Relaxed structures: P63/mmc InGaO3(11-20) on Fm-3m PbS(100)

1 cell of InGaO3(11-20) on 4 of PbS(100), with [1-100] along [001]; the film is strained by +3.3% and −1.1% in the plane and −0.8% along its normal. The learned potential PET-MAD placed the film on the substrate, for up to three pairs of terminations. DFT then relaxed up to 6 Å on each side of the interface, with the rest of the substrate held and the rest of the film rigid, and the same atoms of each slab alone.

The strained slab of P63/mmc InGaO3(11-20) alone (22 Ga, 22 In and 66 O atoms), relaxed in r2SCAN+rVV10:
110
Lattice="4.2033 4.2033 0 -8.4066 8.4066 0 0 0 30.24" pbc="T T F"
O -0.137 1.626 6.852
O -2.572 4.493 6.88
O -1.589 8.583 6.852
O -4.454 11.018 6.881
O 0.308 4.199 6.958
O -4.16 8.136 6.961
In 1.812 2.46 7.055
Ga -1.234 3.17 7.124
In -2.422 6.634 7.057
Ga -3.132 9.68 7.125
In 0.006 0.039 8.426
In -4.203 4.236 8.426
O -2.218 2.334 8.54
Ga 0.707 5.095 8.549
O -0.749 6.409 8.461
O -6.369 9.194 8.462
O -2.297 10.662 8.543
Ga -5.056 7.736 8.553
O 2.138 3.757 8.721
O -3.718 6.306 8.722
O -0.052 1.553 10.147
O -1.518 8.495 10.146
In 2.092 2.172 10.207
Ga -1.437 2.903 10.22
O -2.821 4.261 10.213
O -0.104 4.348 10.161
In -2.13 6.348 10.21
O -4.309 8.541 10.167
Ga -2.868 9.877 10.221
O -4.223 11.264 10.215
In -0.055 0.092 11.825
O 2.019 3.619 11.825
In -4.262 4.301 11.825
Ga 0.628 4.985 11.825
O -6.332 6.428 11.83
O -3.593 6.406 11.825
O -0.722 6.393 11.826
O 2.012 6.367 11.825
Ga -4.95 7.811 11.83
O -6.34 9.182 11.826
O -0.083 1.518 13.472
In 2.046 2.194 13.472
Ga -1.474 2.883 13.472
O -2.823 4.291 13.473
O -0.09 4.265 13.472
In -2.16 6.403 13.472
O -4.231 8.529 13.477
O -1.492 8.507 13.472
Ga -2.848 9.912 13.476
O -4.238 11.284 13.473
In -0.055 0.092 15.119
O 2.019 3.619 15.119
In -4.262 4.301 15.119
Ga 0.628 4.985 15.119
O -6.332 6.428 15.124
O -3.593 6.406 15.119
O -0.722 6.393 15.12
O 2.012 6.367 15.119
Ga -4.95 7.811 15.123
O -6.34 9.182 15.12
O -0.083 1.518 16.766
In 2.046 2.194 16.766
Ga -1.474 2.883 16.766
O -2.823 4.291 16.767
O -0.09 4.265 16.766
In -2.16 6.403 16.766
O -4.231 8.529 16.771
O -1.492 8.507 16.766
Ga -2.848 9.912 16.77
O -4.238 11.284 16.767
In -0.055 0.092 18.413
O 2.019 3.619 18.412
In -4.262 4.301 18.413
Ga 0.628 4.985 18.412
O -6.332 6.428 18.418
O -3.593 6.406 18.412
O -0.722 6.393 18.414
O 2.012 6.367 18.412
Ga -4.95 7.811 18.417
O -6.34 9.182 18.414
O -0.097 1.526 20.028
In 1.987 2.224 20.032
Ga -1.453 2.918 20.017
In -2.186 6.452 20.029
O -1.495 8.539 20.03
Ga -2.886 9.891 20.023
O -0.01 4.249 20.073
O -2.802 4.31 20.091
O -4.215 8.446 20.077
O -4.276 11.243 20.09
O -0.601 6.49 21.514
O -6.456 9.041 21.515
O -2.031 2.146 21.696
Ga 0.738 5.058 21.686
Ga -5.024 7.701 21.691
O -2.115 10.473 21.7
In -0.111 0.141 21.818
O 2.06 3.606 21.777
In -4.31 4.348 21.817
O -3.573 6.38 21.777
Ga -1.186 3.114 23.115
Ga -3.081 9.626 23.119
In -1.896 6.159 23.189
In -6.125 10.335 23.191
O -0.159 4.666 23.283
O -4.632 8.599 23.286
O 0.14 1.778 23.355
O -2.733 4.213 23.406
O -1.745 8.3 23.355
O -4.182 11.174 23.407
